Relaxed structures: I4/m CsAgO(110) on P42/mnm SnO2(100)

2 cells of CsAgO(110) on 6 of SnO2(100), with [001] along [001]; the film is strained by +4.2% and −0.4% in the plane and −0.8% along its normal. The learned potential PET-MAD placed the film on the substrate, for up to three pairs of terminations. DFT then relaxed up to 6 Å on each side of the interface, with the rest of the substrate held and the rest of the film rigid, and the same atoms of each slab alone.

The interface (24 Ag, 24 Cs, 120 O and 48 Sn atoms), relaxed in r2SCAN+rVV10:
216
Lattice="6.4097 0 0 0 14.2559 0 0 0 53.76" pbc="T T F"
O 3.204 1.725 6.683
O 6.409 1.725 6.683
O 3.204 6.477 6.683
O 6.409 6.477 6.683
O 3.204 11.229 6.683
O 6.409 11.229 6.683
Sn 1.601 2.321 7.717
Sn 4.806 2.321 7.717
Sn 1.601 7.073 7.717
Sn 4.806 7.073 7.717
Sn 1.601 11.825 7.717
Sn 4.806 11.825 7.717
O 0 3.425 8.576
O 3.205 3.425 8.576
O 0 8.177 8.576
O 3.205 8.177 8.576
O 0 12.929 8.576
O 3.205 12.929 8.576
O 1.601 0.973 9.234
O 4.806 0.973 9.234
O 1.601 5.725 9.234
O 4.806 5.725 9.234
O 1.601 10.477 9.234
O 4.806 10.477 9.234
Sn 3.203 0.005 10.119
Sn 6.408 0.005 10.119
Sn 3.203 4.757 10.119
Sn 6.408 4.757 10.119
Sn 3.203 9.509 10.119
Sn 6.408 9.509 10.119
O 1.601 3.822 11.027
O 4.806 3.822 11.027
O 1.601 8.574 11.027
O 4.806 8.574 11.027
O 1.601 13.326 11.027
O 4.806 13.326 11.027
O 0 1.451 11.578
O 3.205 1.451 11.578
O 0 6.203 11.578
O 3.205 6.203 11.578
O 0 10.955 11.578
O 3.205 10.955 11.578
Sn 1.602 2.376 12.491
Sn 4.807 2.376 12.491
Sn 1.602 7.128 12.491
Sn 4.807 7.128 12.491
Sn 1.602 11.88 12.491
Sn 4.807 11.88 12.491
O 0 3.299 13.414
O 3.205 3.299 13.414
O 0 8.052 13.414
O 3.205 8.052 13.414
O 0 12.803 13.414
O 3.205 12.803 13.414
O 1.602 0.923 13.943
O 4.807 0.923 13.943
O 1.602 5.676 13.943
O 4.807 5.676 13.943
O 1.602 10.427 13.943
O 4.807 10.427 13.943
Sn 0 0 14.867
Sn 3.205 0 14.867
Sn 0 4.752 14.867
Sn 3.205 4.752 14.867
Sn 0 9.504 14.867
Sn 3.205 9.504 14.867
O 1.602 3.828 15.79
O 4.807 3.828 15.79
O 1.602 8.58 15.79
O 4.807 8.58 15.79
O 1.602 13.332 15.79
O 4.807 13.332 15.79
O 0 1.452 16.319
O 3.205 1.452 16.319
O 0 6.204 16.319
O 3.205 6.204 16.319
O 0 10.956 16.319
O 3.205 10.956 16.319
Sn 1.602 2.376 17.243
Sn 4.807 2.376 17.243
Sn 1.602 7.128 17.243
Sn 4.807 7.128 17.243
Sn 1.602 11.88 17.243
Sn 4.807 11.88 17.243
O 0 3.299 18.166
O 3.205 3.299 18.166
O 0 8.052 18.166
O 3.205 8.052 18.166
O 0 12.803 18.166
O 3.205 12.803 18.166
O 1.602 0.923 18.695
O 4.807 0.923 18.695
O 1.602 5.676 18.695
O 4.807 5.676 18.695
O 1.602 10.427 18.695
O 4.807 10.427 18.695
Sn 0 0 19.619
Sn 3.205 0 19.619
Sn 0 4.752 19.619
Sn 3.205 4.752 19.619
Sn 0 9.504 19.619
Sn 3.205 9.504 19.619
O 1.599 3.837 20.553
O 4.81 3.837 20.553
O 1.605 8.583 20.555
O 4.804 8.583 20.555
O 1.603 13.337 20.558
O 4.807 13.337 20.558
O 0 1.442 21.098
O 3.205 1.45 21.083
O 0 6.191 21.095
O 3.205 6.179 21.111
O 0 10.935 21.108
O 3.205 10.943 21.102
Sn 1.601 2.384 21.986
Sn 4.808 2.384 21.986
Sn 1.603 7.123 21.996
Sn 4.806 7.123 21.996
Sn 1.603 11.879 21.995
Sn 4.806 11.879 21.995
O 3.204 3.338 22.897
O 0 8.086 22.894
O 3.204 8.08 22.936
O 0 12.832 22.922
O 3.204 12.821 22.939
O 0 3.323 22.951
O 1.621 1.043 23.527
O 4.787 1.043 23.527
O 1.585 5.798 23.566
O 4.824 5.798 23.566
O 1.605 10.552 23.564
O 4.804 10.552 23.564
Sn 3.204 4.71 24.355
Sn 6.409 9.444 24.359
Sn 3.204 9.459 24.421
Sn 3.204 14.186 24.413
Sn 6.409 14.249 24.35
Sn 6.409 4.679 24.465
O 1.645 4.13 25.514
O 4.763 4.129 25.513
O 1.584 8.845 25.478
O 4.823 8.845 25.478
O 1.572 13.699 25.507
O 4.836 13.696 25.505
Cs 3.19 6.881 27.647
Cs 3.178 2.157 27.739
Cs 6.392 9.266 28.165
Cs 6.393 13.749 28.178
Ag 6.393 4.397 28.346
O 0.003 2.361 28.446
O 6.373 6.432 28.417
O 3.198 9.577 28.499
Ag 3.196 11.603 28.454
O 3.196 13.629 28.539
Ag 6.36 6.427 30.441
Ag 6.375 2.385 30.463
Ag 3.166 9.53 30.512
Ag 3.167 13.623 30.545
O 6.345 2.383 32.512
Ag 6.347 4.422 32.519
O 6.349 6.461 32.493
Cs 3.144 2.266 32.593
Cs 3.152 6.585 32.601
Cs 6.349 9.394 32.593
O 3.136 9.51 32.554
Ag 3.138 11.553 32.569
O 3.14 13.594 32.584
Cs 6.356 13.712 32.601
Cs 6.35 2.266 35.419
Cs 6.355 6.582 35.427
Cs 3.145 9.394 35.419
Cs 3.15 13.71 35.427
O 3.147 2.379 35.508
Ag 3.149 4.425 35.514
O 3.151 6.47 35.519
O 6.352 9.507 35.508
Ag 6.354 11.553 35.514
O 6.356 13.598 35.519
Ag 3.144 2.376 37.554
Ag 3.154 6.472 37.567
Ag 6.349 9.504 37.554
Ag 6.358 13.6 37.567
O 3.14 2.379 39.599
Ag 3.149 4.424 39.606
O 3.159 6.469 39.614
O 6.345 9.507 39.599
Ag 6.354 11.552 39.606
O 6.364 13.597 39.614
Cs 6.349 2.266 39.694
Cs 6.356 6.585 39.702
Cs 3.144 9.394 39.694
Cs 3.152 13.712 39.702
Cs 3.145 2.266 42.52
Cs 3.15 6.582 42.528
Cs 6.35 9.394 42.52
Cs 6.355 13.71 42.528
O 6.352 2.379 42.609
Ag 6.354 4.425 42.615
O 6.356 6.47 42.62
O 3.147 9.507 42.609
Ag 3.149 11.553 42.615
O 3.151 13.598 42.62
Ag 6.345 2.376 44.658
Ag 6.361 6.466 44.669
Ag 3.141 9.504 44.658
Ag 3.156 13.593 44.669
O 6.342 2.365 46.701
Ag 6.354 4.421 46.745
O 6.362 6.475 46.713
O 3.137 9.493 46.701
Ag 3.15 11.549 46.745
O 3.157 13.603 46.713
Cs 3.153 2.138 47.021
Cs 3.151 6.704 47.017
Cs 6.357 9.266 47.021
Cs 6.356 13.832 47.017

The strained slab of I4/m CsAgO(110) alone (24 Ag, 24 Cs and 24 O atoms), relaxed in r2SCAN+rVV10:
72
Lattice="6.4097 0 0 0 14.2559 0 0 0 32" pbc="T T F"
Cs 3.157 2.129 6.55
Cs 3.158 6.697 6.542
Cs 6.362 13.823 6.543
Cs 6.366 9.261 6.551
Ag 6.351 4.415 6.819
Ag 3.166 11.542 6.821
O 6.354 2.361 6.855
O 6.341 6.471 6.858
O 3.169 9.487 6.856
O 3.162 13.597 6.859
Ag 6.346 2.37 8.899
Ag 6.345 6.462 8.901
Ag 3.15 9.498 8.901
Ag 3.15 13.59 8.902
O 6.34 2.365 10.948
O 6.344 6.457 10.949
O 3.134 9.496 10.95
O 3.136 13.588 10.95
Cs 3.139 2.252 11.03
Ag 6.345 4.411 10.952
Cs 3.147 6.57 11.038
Cs 6.344 9.38 11.03
Ag 3.136 11.542 10.954
Cs 6.351 13.698 11.038
Cs 6.345 2.252 13.856
O 3.142 2.365 13.945
Cs 6.35 6.568 13.864
Cs 3.14 9.38 13.856
O 6.347 9.493 13.945
Cs 3.145 13.696 13.864
Ag 3.144 4.411 13.951
O 3.146 6.456 13.956
Ag 6.349 11.539 13.951
O 6.351 13.584 13.956
Ag 3.139 2.362 15.991
Ag 3.148 6.458 16.004
Ag 6.344 9.49 15.991
Ag 6.353 13.586 16.004
O 3.135 2.365 18.036
Ag 3.144 4.41 18.044
O 6.34 9.493 18.036
Ag 6.349 11.538 18.044
Cs 6.344 2.252 18.131
O 3.154 6.455 18.051
Cs 6.351 6.57 18.139
Cs 3.139 9.38 18.131
O 6.358 13.583 18.051
Cs 3.147 13.698 18.139
Cs 3.14 2.252 20.957
O 6.347 2.365 21.047
Cs 3.145 6.568 20.965
Cs 6.345 9.38 20.957
O 3.142 9.493 21.047
Cs 6.35 13.696 20.965
Ag 6.349 4.411 21.052
O 6.351 6.456 21.057
Ag 3.144 11.539 21.052
O 3.146 13.584 21.057
Ag 6.34 2.361 23.095
Ag 6.356 6.452 23.106
Ag 3.135 9.489 23.095
Ag 3.151 13.579 23.106
O 6.337 2.351 25.138
O 6.357 6.46 25.15
O 3.132 9.479 25.138
O 3.152 13.588 25.15
Ag 6.349 4.407 25.182
Ag 3.144 11.535 25.182
Cs 3.147 2.124 25.458
Cs 3.146 6.69 25.454
Cs 6.352 9.252 25.458
Cs 6.351 13.818 25.454
